Relaxed structures: MgSe0.3125Te0.6875/MgTe on MgSe0.3125Te0.6875(001)

Each layer is strained to the substrate's lattice, and an alloy is one quasirandom cell.

Bulk MgTe, strained in its (001) plane (MgTe), relaxed in r2SCAN+rVV10:
{"group": "C2", "cell": {"a": 6.29, "b": 6.29, "c": 4.576, "beta": 133.41}, "sites": [["Mg", "2b", 0, 0.8749, 0.5], ["Te", "2a", 0, 0.1251, 0]]}

A superlattice of the two layers (48 Mg, 9 Se and 39 Te atoms), relaxed in r2SCAN:
96
Lattice="8.8954 0 0 0 8.8954 0 0 0 38.7594" pbc="T T T"
Mg 4.444 4.449 0.811
Mg 0 4.471 0.766
Mg 0.109 8.864 0.91
Mg 4.336 8.892 0.956
Te 2.201 4.472 2.437
Te 6.692 4.477 2.444
Se 2.2 8.864 2.46
Te 6.693 8.864 2.483
Mg 2.105 2.117 3.924
Mg 2.213 6.768 4.027
Mg 6.797 2.241 4.068
Mg 6.682 6.651 4.173
Se 0.053 2.233 5.508
Te 4.403 2.239 5.485
Se 0.048 6.662 5.499
Se 4.4 6.656 5.48
Mg 0.126 4.456 6.936
Mg 4.433 8.779 6.947
Mg 0.017 8.889 6.86
Mg 4.322 4.563 7.029
Se 2.201 4.467 8.525
Te 6.694 4.461 8.521
Te 6.695 8.88 8.53
Te 2.2 8.883 8.56
Mg 2.225 2.352 10.056
Mg 2.21 6.549 10.079
Mg 6.671 2.217 10.185
Mg 6.679 6.675 10.205
Te 0.045 2.214 11.796
Te 4.403 2.215 11.799
Te 0.042 6.68 11.797
Te 4.401 6.681 11.803
Mg 4.44 4.447 13.448
Mg 0.002 4.457 13.426
Mg 4.306 0.001 13.518
Mg 0.139 8.881 13.493
Te 6.687 8.871 15.013
Te 2.207 4.47 15.097
Te 6.684 4.477 15.086
Se 2.205 8.869 15.074
Mg 2.102 2.103 16.563
Mg 6.799 2.202 16.655
Mg 2.217 6.784 16.667
Mg 6.677 6.701 16.759
Se 0.029 2.196 18.126
Te 4.425 2.199 18.11
Se 0.024 6.702 18.111
Se 4.424 6.702 18.1
Mg 0.027 4.459 19.491
Mg 0.005 8.887 19.545
Mg 4.425 4.569 19.585
Mg 4.444 8.781 19.64
Te 2.197 4.469 21.235
Te 6.701 4.468 21.188
Te 6.7 8.875 21.245
Te 2.196 8.876 21.258
Mg 2.222 2.23 22.892
Mg 6.675 2.239 22.874
Mg 2.202 6.667 22.933
Mg 6.694 6.656 22.914
Te 4.454 2.228 24.557
Te 8.891 2.228 24.566
Te 4.454 6.668 24.571
Te 8.89 6.668 24.612
Mg 4.45 0.003 26.24
Mg 4.449 4.444 26.244
Mg 8.894 0.012 26.256
Mg -0.001 4.436 26.261
Te 2.229 0.002 27.921
Te 6.667 0.002 27.923
Te 2.229 4.445 27.922
Te 6.667 4.445 27.923
Mg 2.225 2.225 29.598
Mg 6.671 2.224 29.596
Mg 2.224 6.669 29.595
Mg 6.671 6.67 29.593
Te 4.45 2.229 31.265
Te 8.894 2.229 31.268
Te 4.45 6.664 31.266
Te 8.894 6.664 31.268
Mg -0.001 0 32.931
Mg 4.448 0.001 32.925
Mg 4.458 4.445 32.949
Mg 8.885 4.446 32.954
Te 2.227 0.005 34.59
Te 6.668 0.004 34.595
Te 2.227 4.441 34.608
Te 6.668 4.44 34.648
Mg 2.226 2.215 36.279
Mg 6.668 2.194 36.309
Mg 2.239 6.678 36.257
Mg 6.656 6.697 36.287
Te 0.015 6.712 37.909
Te 0.015 2.179 37.961
Te 4.432 2.18 37.974
Te 4.432 6.713 37.964
